Relaxed structures from a DFT study of interstitial H near the interface of Hf0.5Zr0.5O2/SiO2 on Si(001)

They can include metastable forms and reference structures, such as a clean host or a free molecule. Learned potentials proposed many of the starting structures, and made any amorphous part.

A periodic cell (H5Hf17O130Si122Zr16, charge +1), relaxed in HSE06:
290
Lattice="10.8885 0 0 0 10.8885 0 1.0861 -0.355 38.0228" pbc="T T T"
O 2.874 2.709 0.13
O 8.333 8.094 0.203
Si 4.039 3.843 0.317
Si 9.467 9.254 0.283
Si 1.619 1.714 0.446
Si 2.011 7.06 0.439
Si 7.208 6.966 0.517
Si 4.115 9.383 0.451
Si 7.505 1.792 0.592
Si 9.177 3.564 0.635
Si 2.842 0.045 1.649
Si 0.242 8.15 1.582
Si 8.484 0.008 1.723
Si 5.678 2.776 1.683
Si 3.033 5.449 1.747
Si 8.312 5.379 1.818
Si 5.644 8.187 1.765
Si 0.112 2.754 1.861
Si 4.278 1.377 3.005
Si 9.786 6.787 3.022
Si 1.536 9.532 3.028
Si 1.56 4.148 3.091
Si 4.352 6.796 3.148
Si 7.041 9.567 3.066
Si 9.79 1.285 3.199
Si 6.931 4.102 3.181
Si 5.638 0.023 4.401
Si 2.932 2.736 4.397
Si 8.358 2.699 4.447
Si 2.92 8.183 4.403
Si 8.408 8.162 4.388
Si 0.218 5.484 4.458
Si 0.258 10.836 4.513
Si 5.651 5.463 4.556
Si 1.61 1.37 5.805
Si 6.99 1.36 5.794
Si 4.255 4.078 5.82
Si 9.737 4.085 5.787
Si 1.574 6.841 5.796
Si 7.063 6.834 5.822
Si 4.292 9.539 5.777
Si 9.739 9.494 5.811
Si 8.368 -0.005 7.126
Si 0.219 2.727 7.145
Si 5.644 2.726 7.149
Si 2.915 5.47 7.148
Si 2.957 0.015 7.171
Si 8.399 5.445 7.174
Si 0.212 8.156 7.175
Si 5.667 8.189 7.151
Si 4.32 1.377 8.534
Si 9.721 1.36 8.487
Si 1.566 4.114 8.503
Si 7.004 4.08 8.507
Si 4.299 6.809 8.503
Si 9.75 6.805 8.547
Si 1.576 9.527 8.508
Si 7.033 9.546 8.515
Si 11.062 -0.022 9.835
Si 2.961 2.784 9.844
Si 5.7 0.025 9.877
Si 8.353 2.707 9.86
Si 5.654 5.445 9.867
Si 11.105 5.443 9.894
Si 2.957 8.181 9.865
Si 8.374 8.177 9.884
Si 1.567 1.38 11.077
Si 9.689 4.085 11.201
Si 1.591 6.823 11.225
Si 6.993 6.817 11.226
Si 4.36 9.536 11.206
Si 7.033 1.36 11.295
Si 4.322 4.106 11.278
Si 9.712 9.538 11.272
Si 2.974 0.089 12.405
Si 11.065 2.655 12.434
Si 2.974 5.519 12.608
Si 8.345 5.466 12.576
Si 5.688 8.182 12.636
Si 11.116 8.177 12.582
Si 8.336 -0.038 12.7
Si 5.683 2.732 12.661
Si 1.535 4.044 13.706
Si 1.676 9.61 13.748
Si 4.285 1.314 13.932
Si 9.79 1.327 13.932
Si 9.735 6.821 13.933
Si 7.019 4.127 14.027
Si 4.263 6.922 14.053
Si 7.009 9.482 14.155
Si 2.629 2.523 15.062
Si 10.94 5.184 15.063
Si 0.569 0.192 15.161
Si 8.731 2.975 15.188
Si 3.289 8.779 15.218
Si 5.102 10.401 15.234
Si 5.864 5.772 15.316
Si 8.247 7.853 15.466
O 1.573 1.4 15.601
O 9.847 4.09 15.67
O 7.069 6.772 15.77
H 0.836 5.807 16.151
O 3.051 3.341 16.403
O 8.176 2.212 16.524
H 5.378 -0.061 16.636
O 11.217 10.261 16.566
O 5.134 5.41 16.728
O 2.506 8.666 16.689
O 8.915 8.113 16.956
Si 1.301 9.376 17.531
Si 2.589 3.403 17.947
O 6.478 3.558 17.93
Si 7.869 2.739 18.017
O 10.043 5.944 17.999
O 1.072 4.009 18.08
Si 5.316 4.658 18.133
Si 9.8 7.534 18.194
O 11.237 8.269 18.225
O 9.226 3.508 18.505
O 2.656 1.923 18.568
O 3.826 4.221 18.633
Si 10.506 4.523 18.634
O 1.978 10.275 18.697
O 7.488 1.528 18.991
O 5.932 5.585 19.314
Si 2.06 0.779 19.514
O 9.037 7.772 19.64
O 11.444 1.271 19.9
O 6.657 10.115 20.001
O 10.724 4.761 20.215
Si 7.531 0.58 20.279
O 9.118 0.268 20.498
Si 6.368 5.222 20.828
O 2.928 0.626 20.867
Si 10.392 1.045 21.075
O 7.819 4.596 21.131
Si 9.212 8.018 21.232
Hf 6.001 8.822 21.309
O 5.281 4.187 21.477
O 6.345 6.693 21.53
O 10.372 8.984 21.626
O 7.063 1.25 21.666
O 3.26 5.795 21.716
Zr 9.73 4.497 21.821
O 10.038 2.431 21.915
O 4.157 8.272 21.957
O 7.858 8.583 22.039
O 9.347 6.62 22.101
O 2.844 3.188 22.201
Si 3.89 4.399 22.232
O 1.562 7.728 22.196
O 11.063 0.315 22.364
Si 3.025 7.218 22.423
O 5.452 10.268 22.615
Hf 3.12 1.081 22.768
O 11.284 4.817 23.186
Zr 0.702 9.263 23.151
Zr 7.587 6.654 23.346
O 2.601 10.011 23.313
Hf 6.581 0.88 23.551
O 4.871 1.933 23.599
O 1.595 1.859 23.771
O 3.848 4.617 23.892
O 6.468 5.036 23.873
Hf 10.439 1.585 23.961
O 8.41 2.004 24.04
O 8.855 4.898 23.976
O 3.341 7.228 24.096
O 5.882 7.624 24.105
Hf 1.849 3.863 24.215
Zr 4.449 9.221 24.158
O 11.466 7.863 24.715
O 10.632 -0.214 24.788
Zr 10.422 6.05 24.77
O 8.717 7.462 24.83
O 6.237 10.185 24.94
Hf 5.046 5.946 25.028
Zr 7.513 3.64 25.065
O 3.709 0.346 25.152
O 10.997 3.095 25.304
O 1.38 5.509 25.498
O 6.565 1.712 25.56
Zr 4.531 2.215 25.755
O 2.702 3.049 25.958
O 5.587 4.046 25.991
Hf 2.14 7.353 26.047
O 3.699 8.788 26.078
O 6.697 6.295 26.387
O 3.752 6.057 26.556
O 8.633 9.768 26.583
O 9.787 6.02 26.659
Zr 6.841 -0.232 26.798
Hf 8.307 7.592 26.831
Hf 10.541 10.47 26.828
O 1.468 0.805 26.936
O 1.267 9.144 26.935
O 7.986 3.764 26.973
Zr 3.032 10.492 26.966
O 9.946 1.493 27.124
Hf 0.923 2.742 27.189
O 4.707 0.93 27.412
O 6.529 8.827 27.626
Zr 6.502 4.939 27.941
O 1.893 6.889 28.1
O 9.962 7.925 28.117
O 7.27 1.158 28.236
O 10.389 3.936 28.274
O 2.23 3.785 28.411
Hf 8.872 2.525 28.451
O 4.901 3.687 28.524
Zr 3.356 5.49 28.492
O 8.023 6.18 28.609
Hf 9.957 5.881 28.817
O 5.185 6.421 28.903
O 10.61 10.343 28.934
Zr 11.705 8.528 29.048
O 2.765 9.704 28.958
Zr 5.604 1.905 29.253
Hf 5.769 8.345 29.445
O 0.915 1.864 29.458
O 7.29 3.474 29.481
O 5.393 10.461 29.705
O 3.741 1.504 29.977
O 11.077 6.945 30.207
O 9.252 1.891 30.343
Hf 2.352 2.942 30.266
O 2.91 5.146 30.442
O 7.359 8.21 30.465
Hf 3.605 10.366 30.586
Zr 10.865 0.49 30.66
O 9.546 4.684 30.853
O 4.418 8.477 30.986
O 0.888 9.372 30.976
O 5.835 2.534 31.335
Zr 7.917 3.263 31.476
O 1.971 0.868 31.697
O 1.074 3.729 31.703
Si 7.697 8.426 32.023
Si 10.593 4.518 32.057
O 3.5 3.414 32.161
O 7.069 4.956 32.178
Hf 11.138 7.89 32.224
O 9.154 7.859 32.285
O 9.861 0.116 32.371
Zr 2.537 5.255 32.383
O 2.41 7.259 32.384
O 7.451 9.971 32.398
Si 4.831 2.636 32.61
O 7.804 1.732 32.709
O 11.283 5.826 32.714
O 3.258 9.873 32.784
O 6.49 7.618 32.86
Si 8.39 0.267 33.015
O 4.266 1.17 33.024
O 4.725 5.976 33.041
Hf 4.112 8.001 33.026
Si 2.771 0.502 33.081
O 9.813 3.603 33.177
Si 6.379 5.961 33.197
O 5.412 3.358 33.957
O 11.158 8.751 34.011
O 1.96 0.792 34.413
O 8.22 0.089 34.634
O 2.523 5.205 34.599
O 7.181 5.863 34.609
Si 9.981 3.446 34.836
O 3.447 7.664 34.903
H 2.875 4.41 35.043
O 11.513 2.891 35.19
O 8.783 2.513 35.334
O 9.258 7.467 35.336
O 3.421 2.696 35.418
O 9.625 4.918 35.382
Si 10.736 8.165 35.443
Si 5.108 2.828 35.484
O 6.174 1.594 35.611
Si 1.942 1.941 35.557
Si 8.478 6.07 35.583
Si 2.477 6.581 35.592
Si 7.793 1.261 35.659
O 11.831 6.999 35.739
O 5.426 3.827 36.723
O 10.824 9.21 36.702
O 1.913 1.235 37
O 2.862 5.949 37.019
O 7.862 6.007 37.076
O 8.136 0.816 37.156
H 10.72 3.628 37.317
H 5.838 9.592 37.253
O 4.108 7.9 37.999

A periodic cell (H5Hf17O130Si122Zr16, charge -1), relaxed in HSE06:
290
Lattice="10.8885 0 0 0 10.8885 0 1.0861 -0.355 38.0228" pbc="T T T"
O 8.543 7.993 0.236
O 3.217 2.521 0.285
Si 4.284 3.751 0.336
Si 9.615 9.214 0.3
Si 7.838 1.812 0.403
Si 2.167 7.042 0.367
Si 4.406 9.225 0.494
Si 2.122 1.347 0.615
Si 7.469 6.813 0.598
Si 6.039 2.785 1.639
Si 0.446 8.138 1.577
Si 8.63 -0.003 1.669
Si 0.411 2.603 1.653
Si 8.726 5.14 1.661
Si 3.206 5.402 1.667
Si 5.907 8.051 1.824
Si 3.286 10.731 1.88
Si 9.941 6.729 2.949
Si 4.641 1.375 3.035
Si 1.735 4.073 2.975
Si 9.974 1.3 3.09
Si 7.231 4.142 3.126
Si 4.503 6.723 3.137
Si 1.737 9.457 3.083
Si 7.228 9.549 3.066
Si 3.145 2.708 4.327
Si 8.619 8.136 4.349
Si 8.562 2.682 4.406
Si 0.399 5.428 4.375
Si 3.096 8.101 4.434
Si 5.884 -0.005 4.455
Si 5.847 5.409 4.511
Si 0.427 10.845 4.455
Si 7.232 1.339 5.805
Si 1.804 1.351 5.751
Si 4.447 4.039 5.785
Si 9.933 4.055 5.751
Si 1.743 6.749 5.781
Si 7.239 6.813 5.774
Si 4.475 9.5 5.768
Si 9.931 9.48 5.775
Si 3.122 -0.019 7.139
Si 8.575 -0.041 7.132
Si 0.409 2.696 7.113
Si 5.824 2.686 7.123
Si 3.099 5.411 7.136
Si 8.57 5.414 7.13
Si 0.386 8.113 7.133
Si 5.849 8.151 7.135
Si 4.481 1.347 8.507
Si 9.911 1.336 8.479
Si 1.736 4.075 8.492
Si 7.168 4.057 8.479
Si 4.465 6.776 8.485
Si 9.905 6.78 8.514
Si 1.737 9.491 8.478
Si 7.202 9.518 8.499
Si 0.34 -0.061 9.826
Si 3.116 2.742 9.835
Si 8.509 2.678 9.836
Si 3.11 8.148 9.844
Si 5.851 -0.008 9.855
Si 0.365 5.412 9.865
Si 5.81 5.409 9.852
Si 8.527 8.141 9.87
Si 1.717 1.345 11.078
Si 9.829 4.063 11.183
Si 1.73 6.792 11.203
Si 7.135 6.788 11.214
Si 4.5 9.515 11.187
Si 7.173 1.335 11.273
Si 4.467 4.076 11.267
Si 9.858 9.506 11.259
Si 3.115 0.057 12.411
Si 11.192 2.624 12.42
Si 8.477 5.434 12.568
Si 3.101 5.486 12.594
Si 0.359 8.134 12.573
Si 5.811 8.153 12.615
Si 8.464 -0.07 12.681
Si 5.817 2.698 12.654
Si 1.649 4.02 13.697
Si 1.795 9.579 13.739
Si 4.41 1.298 13.946
Si 9.896 1.308 13.92
Si 9.853 6.792 13.935
Si 7.134 4.108 14.021
Si 4.37 6.911 14.037
Si 7.119 9.456 14.133
Si 0.666 0.157 15.136
Si 2.724 2.495 15.062
Si 11.048 5.149 15.067
Si 8.829 2.948 15.193
Si 3.39 8.764 15.234
Si 5.22 10.374 15.237
Si 5.956 5.755 15.301
Si 8.339 7.83 15.449
O 1.684 1.349 15.584
O 9.959 4.049 15.677
O 7.169 6.741 15.77
H 0.94 5.762 16.163
O 3.072 3.316 16.423
O 8.246 2.196 16.528
O 11.292 10.231 16.54
H 5.518 -0.103 16.639
O 5.177 5.412 16.697
O 2.597 8.669 16.709
O 8.988 8.124 16.94
Si 1.366 9.366 17.532
O 6.507 3.566 17.878
Si 7.889 2.738 18.008
Si 2.601 3.397 17.964
O 10.075 5.948 17.994
O 1.091 4.016 18.114
Si 5.339 4.657 18.104
Si 9.847 7.54 18.192
O 11.298 8.255 18.22
O 9.236 3.516 18.51
O 2.646 1.93 18.611
O 3.852 4.22 18.615
Si 10.517 4.531 18.656
O 1.997 10.284 18.709
O 7.465 1.547 18.991
O 5.934 5.578 19.295
Si 2.036 0.781 19.549
O 9.06 7.793 19.619
O 11.402 1.251 19.901
O 6.586 10.148 20
O 10.69 4.781 20.236
Si 7.476 0.601 20.288
O 9.063 0.286 20.504
Si 6.297 5.245 20.835
O 2.878 0.637 20.912
Si 10.341 1.062 21.081
O 7.743 4.615 21.153
Si 9.158 8.043 21.222
Hf 5.914 8.865 21.323
O 5.188 4.227 21.471
O 6.259 6.726 21.51
O 10.298 9.022 21.64
O 7 1.272 21.669
O 3.171 5.827 21.718
Zr 9.66 4.522 21.835
O 9.973 2.456 21.899
O 4.063 8.304 21.916
O 7.789 8.604 21.999
O 9.274 6.645 22.087
O 2.762 3.213 22.205
Si 3.799 4.43 22.241
O 1.475 7.757 22.202
O 11.001 0.347 22.378
Si 2.942 7.256 22.419
O 5.365 10.312 22.62
Hf 3.044 1.118 22.822
O 11.195 4.846 23.194
Zr 11.509 9.295 23.173
Zr 7.499 6.692 23.337
O 2.52 10.031 23.326
Hf 6.494 0.928 23.566
O 4.799 1.993 23.603
O 1.503 1.899 23.785
O 3.748 4.655 23.898
O 6.371 5.09 23.867
Hf 10.349 1.62 23.978
O 8.318 2.053 24.034
O 8.763 4.942 23.964
O 3.264 7.27 24.09
O 5.793 7.682 24.071
Hf 1.753 3.9 24.246
Zr 4.363 9.268 24.174
O 11.379 7.902 24.723
O 10.519 -0.181 24.789
Zr 10.324 6.102 24.774
O 8.614 7.518 24.808
O 6.131 10.243 24.948
Hf 4.938 6.002 25.032
O 3.608 0.416 25.129
Zr 7.413 3.692 25.067
O 10.895 3.125 25.314
O 1.279 5.552 25.506
O 6.475 1.764 25.571
Zr 4.434 2.272 25.783
O 2.605 3.085 25.971
O 5.487 4.101 25.971
Hf 2.055 7.383 26.08
O 3.597 8.846 26.076
O 6.573 6.362 26.363
O 3.659 6.102 26.572
O 9.661 6.069 26.632
O 8.501 9.826 26.577
Zr 6.72 -0.164 26.825
Hf 8.183 7.655 26.823
Hf 10.415 10.506 26.844
O 1.338 0.841 26.905
O 1.165 9.188 26.931
O 7.868 3.834 26.968
Zr 2.902 10.542 26.972
O 9.807 1.528 27.145
Hf 0.806 2.778 27.234
O 4.586 0.971 27.411
O 6.382 8.898 27.626
Zr 6.362 5.001 27.927
O 1.8 6.948 28.116
O 9.851 7.998 28.069
O 10.269 3.991 28.235
O 7.133 1.222 28.258
O 2.109 3.833 28.413
Hf 8.743 2.591 28.471
O 4.77 3.731 28.481
Zr 3.234 5.525 28.585
O 7.892 6.263 28.558
Hf 9.824 5.938 28.797
O 5.081 6.466 28.916
O 10.494 10.392 28.923
O 2.641 9.803 28.954
Zr 11.592 8.583 29.053
Zr 5.448 1.964 29.281
O 11.686 1.92 29.417
O 7.127 3.538 29.472
Hf 5.616 8.411 29.454
O 5.264 10.552 29.739
O 3.576 1.579 29.99
O 10.931 7.008 30.172
O 9.142 1.979 30.338
Hf 2.195 3.03 30.313
O 7.226 8.271 30.434
O 2.783 5.12 30.473
Zr 10.75 0.555 30.648
Hf 3.47 10.439 30.621
O 9.349 4.817 30.672
O 4.241 8.531 30.944
O 11.65 9.424 30.962
O 5.627 2.65 31.344
Zr 7.701 3.343 31.491
O 11.697 3.764 31.683
O 1.764 0.937 31.777
Si 10.342 4.623 31.918
Si 7.533 8.459 32.007
O 3.28 3.414 32.239
Hf 10.987 7.941 32.229
O 9.705 0.114 32.285
O 6.911 5.013 32.309
O 2.203 7.247 32.319
O 8.992 7.906 32.28
O 7.28 10 32.39
O 7.618 1.723 32.605
Zr 2.287 5.224 32.588
Si 4.639 2.653 32.651
O 11.012 5.878 32.665
O 3.053 9.884 32.745
O 6.298 7.67 32.797
Si 8.25 0.291 32.947
O 4.108 1.141 32.943
O 9.365 3.758 32.934
Hf 3.863 7.998 33.024
Si 2.6 0.508 33.134
O 4.537 6.013 33.07
Si 6.171 6.055 33.26
O 5.286 3.274 34.006
O 11.04 8.732 34.031
O 2.247 5.254 34.525
O 8.242 0.141 34.563
O 1.925 0.684 34.56
Si 9.502 3.66 34.617
O 6.848 6.137 34.738
H 10.871 3.221 34.817
O 3.193 7.697 34.865
O 9.239 5.134 35.139
O 8.38 2.685 35.204
O 9.061 7.662 35.413
Si 5.105 2.688 35.542
Si 2.278 6.52 35.545
Si 10.618 8.191 35.491
Si 7.727 1.251 35.611
O 6.105 1.402 35.602
O 3.529 2.345 35.636
Si 8.219 6.289 35.622
O 11.632 6.967 35.815
Si 2.269 1.381 36.009
O 11.83 2.072 36.561
O 5.557 3.708 36.727
O 10.836 9.256 36.719
O 2.832 6.008 36.971
O 8.232 0.824 37.06
O 2.786 0.359 37.159
H 10.677 4.042 37.2
O 7.84 6.076 37.171
H 6.105 9.531 37.336
Si 10.95 2.754 37.873
O 4.346 7.827 37.977

A periodic cell (H5Hf17O130Si122Zr16, charge -1), relaxed in HSE06:
290
Lattice="10.8885 0 0 0 10.8885 0 1.0861 -0.355 38.0228" pbc="T T T"
O 3.004 2.588 0.244
O 8.468 8.037 0.231
Si 9.444 3.589 0.284
Si 4.176 3.719 0.327
Si 9.558 9.242 0.307
Si 2.115 7.051 0.388
Si 4.285 9.309 0.526
Si 1.885 1.446 0.624
Si 7.799 1.856 0.565
Si 7.336 6.912 0.559
Si 0.372 8.131 1.579
Si 8.594 -0.009 1.739
Si 0.203 2.666 1.721
Si 5.868 2.697 1.655
Si 8.513 5.234 1.705
Si 3.135 5.388 1.674
Si 5.797 8.113 1.839
Si 3.099 10.802 1.867
Si 1.667 4.042 3
Si 9.899 6.713 2.966
Si 4.511 1.337 3.078
Si 7.096 4.062 3.129
Si 4.444 6.707 3.139
Si 1.659 9.437 3.103
Si 7.18 9.532 3.096
Si 9.944 1.252 3.172
Si 8.495 2.65 4.415
Si 3.061 2.689 4.372
Si 0.346 5.401 4.397
Si 3.039 8.082 4.438
Si 8.546 8.093 4.372
Si 5.809 -0.034 4.469
Si 5.774 5.384 4.524
Si 0.373 10.788 4.522
Si 1.738 1.322 5.793
Si 7.154 1.323 5.816
Si 4.375 4.022 5.81
Si 9.861 4.032 5.762
Si 1.678 6.741 5.795
Si 7.173 6.774 5.796
Si 9.861 9.431 5.81
Si 4.412 9.474 5.787
Si 8.502 -0.064 7.139
Si 0.337 2.675 7.132
Si 5.761 2.671 7.144
Si 5.788 8.125 7.15
Si 3.07 -0.04 7.166
Si 3.031 5.399 7.153
Si 8.512 5.389 7.152
Si 0.326 8.084 7.166
Si 4.43 1.325 8.529
Si 9.845 1.31 8.49
Si 7.114 4.032 8.498
Si 1.674 4.054 8.505
Si 9.851 6.749 8.539
Si 4.407 6.754 8.501
Si 1.683 9.469 8.498
Si 7.142 9.494 8.514
Si 0.286 -0.079 9.837
Si 3.064 2.726 9.847
Si 5.803 -0.027 9.874
Si 8.457 2.655 9.853
Si 0.315 5.388 9.888
Si 5.758 5.391 9.865
Si 3.06 8.129 9.861
Si 8.477 8.123 9.883
Si 1.668 1.327 11.086
Si 9.782 4.037 11.2
Si 1.684 6.774 11.218
Si 7.087 6.77 11.225
Si 4.452 9.494 11.202
Si 7.128 1.313 11.291
Si 4.419 4.057 11.278
Si 9.81 9.488 11.271
Si 3.07 0.041 12.419
Si 11.152 2.606 12.433
Si 8.434 5.418 12.576
Si 3.062 5.472 12.605
Si 5.771 8.138 12.627
Si 11.208 8.124 12.583
Si 8.426 -0.086 12.696
Si 5.775 2.683 12.664
Si 1.614 4.003 13.703
Si 1.756 9.565 13.753
Si 4.372 1.279 13.949
Si 9.864 1.289 13.934
Si 9.816 6.777 13.937
Si 7.097 4.091 14.03
Si 4.337 6.893 14.048
Si 7.085 9.439 14.145
Si 2.699 2.484 15.067
Si 11.018 5.139 15.067
Si 0.639 0.15 15.155
Si 8.802 2.937 15.194
Si 3.362 8.748 15.237
Si 5.186 10.36 15.242
Si 5.929 5.743 15.309
Si 8.314 7.815 15.455
O 1.653 1.349 15.599
O 9.928 4.041 15.678
O 7.144 6.727 15.778
H 0.913 5.756 16.159
O 3.076 3.31 16.418
O 8.231 2.187 16.533
H 5.477 -0.113 16.645
O 11.277 10.228 16.563
O 5.158 5.405 16.709
O 2.579 8.655 16.716
O 8.976 8.108 16.941
Si 1.357 9.357 17.545
O 6.516 3.575 17.889
Si 7.893 2.738 18.013
Si 2.61 3.386 17.96
O 10.074 5.936 17.99
O 1.098 4.002 18.105
Si 5.339 4.656 18.116
Si 9.841 7.527 18.191
O 11.289 8.245 18.228
O 9.248 3.503 18.511
O 2.667 1.913 18.594
O 3.856 4.208 18.624
Si 10.527 4.521 18.65
O 2.002 10.269 18.719
O 7.467 1.546 18.991
O 5.938 5.586 19.298
Si 2.059 0.774 19.545
O 9.057 7.782 19.618
O 11.432 1.261 19.897
O 6.621 10.141 19.998
O 10.717 4.779 20.227
Si 7.507 0.597 20.282
O 9.096 0.29 20.482
Si 6.336 5.251 20.83
O 2.909 0.636 20.904
Si 10.368 1.066 21.072
O 7.784 4.619 21.132
Si 9.191 8.045 21.217
Hf 5.956 8.865 21.327
O 5.237 4.227 21.474
O 6.308 6.731 21.506
O 10.346 9.016 21.61
O 7.045 1.268 21.666
O 3.219 5.826 21.716
Zr 9.696 4.524 21.83
O 10.007 2.459 21.893
O 4.104 8.306 21.912
O 7.832 8.614 22.008
O 9.313 6.648 22.084
O 2.811 3.214 22.203
Si 3.848 4.431 22.24
O 1.517 7.753 22.197
O 11.023 0.345 22.368
Si 2.985 7.256 22.415
O 5.394 10.324 22.612
Hf 3.096 1.114 22.813
O 11.24 4.847 23.182
Zr 11.547 9.296 23.157
Zr 7.547 6.7 23.337
O 2.555 10.031 23.317
Hf 6.542 0.931 23.561
O 4.85 2.005 23.593
O 1.549 1.894 23.769
O 3.797 4.656 23.896
O 6.419 5.093 23.859
Hf 10.394 1.622 23.969
O 8.366 2.06 24.026
O 8.81 4.948 23.958
O 3.31 7.273 24.086
O 5.838 7.687 24.063
Hf 1.797 3.898 24.232
Zr 4.406 9.274 24.167
O 11.427 7.906 24.713
O 10.565 -0.182 24.773
Zr 10.377 6.106 24.763
O 8.668 7.528 24.799
O 6.188 10.244 24.934
Hf 4.99 6.005 25.026
O 3.667 0.414 25.104
Zr 7.464 3.698 25.06
O 10.948 3.128 25.301
O 1.332 5.557 25.493
O 6.528 1.769 25.561
Zr 4.486 2.282 25.761
O 2.656 3.088 25.959
O 5.539 4.104 25.967
Hf 2.108 7.389 26.065
O 3.653 8.85 26.068
O 6.631 6.366 26.352
O 3.715 6.109 26.566
O 9.712 6.075 26.62
O 8.556 9.835 26.564
Zr 6.776 -0.155 26.809
Hf 8.24 7.667 26.812
Hf 10.473 10.511 26.825
O 1.394 0.846 26.878
O 1.225 9.195 26.914
O 7.925 3.845 26.96
Zr 2.958 10.551 26.956
O 9.866 1.534 27.131
Hf 0.87 2.787 27.225
O 4.643 0.984 27.391
O 6.441 8.906 27.611
Zr 6.428 5.016 27.928
O 1.865 6.961 28.106
O 9.913 8.008 28.05
O 7.2 1.23 28.241
O 10.33 4.003 28.216
O 2.172 3.863 28.399
Hf 8.808 2.605 28.455
O 4.833 3.758 28.488
Zr 3.306 5.547 28.576
O 7.949 6.286 28.555
Hf 9.883 5.949 28.785
O 5.151 6.489 28.91
O 2.705 9.824 28.936
O 10.562 10.399 28.901
Zr 11.659 8.589 29.034
Zr 5.52 1.976 29.26
O 0.873 1.937 29.374
Hf 5.695 8.436 29.447
O 7.196 3.54 29.463
O 5.332 10.566 29.719
O 3.647 1.595 29.964
O 10.991 7.021 30.157
O 9.216 1.993 30.327
Hf 2.266 3.043 30.287
O 7.31 8.357 30.43
O 2.867 5.135 30.472
Zr 10.825 0.562 30.609
O 9.412 4.834 30.646
Hf 3.537 10.46 30.602
O 4.307 8.552 30.93
O 11.73 9.428 30.936
O 5.724 2.608 31.328
Zr 7.784 3.32 31.491
O 11.766 3.799 31.622
O 1.822 0.954 31.731
Si 10.412 4.65 31.888
Si 7.6 8.474 32.012
O 9.777 0.054 32.209
O 3.374 3.424 32.242
O 6.943 5.005 32.244
Hf 11.044 7.965 32.213
O 2.267 7.257 32.308
O 9.049 7.886 32.271
O 7.351 9.99 32.489
O 7.748 1.711 32.639
Si 4.726 2.633 32.627
Zr 2.362 5.236 32.558
O 11.089 5.9 32.643
O 6.341 7.662 32.745
O 3.082 9.884 32.721
O 4.166 1.119 32.859
O 9.416 3.821 32.915
Si 8.377 0.272 32.968
O 4.576 6.014 33.042
Hf 3.927 8.016 32.997
Si 2.645 0.517 33.093
Si 6.216 6.046 33.201
O 5.437 3.23 33.965
O 11.075 8.767 34.014
O 1.961 0.713 34.512
O 2.313 5.29 34.533
O 8.532 0.112 34.577
O 11.271 3.474 34.588
Si 9.699 3.754 34.581
O 6.899 6.126 34.674
H 1.004 4.143 34.923
O 3.266 7.732 34.852
O 8.778 2.629 35.196
O 9.285 5.162 35.17
O 9.089 7.685 35.383
O 3.914 1.959 35.526
Si 5.372 2.602 35.495
Si 2.334 6.577 35.535
Si 10.643 8.225 35.472
Si 8.082 1.239 35.636
O 6.476 1.436 35.574
Si 8.242 6.315 35.587
O 11.68 7.012 35.779
Si 2.443 1.439 35.911
H 1.563 2.532 36.276
O 5.596 3.636 36.73
O 10.825 9.264 36.727
O 2.841 6.036 36.967
O 8.505 0.832 37.11
O 7.78 6.143 37.12
O 2.524 0.434 37.181
H 6.004 9.596 37.366
O 4.275 7.859 38.012
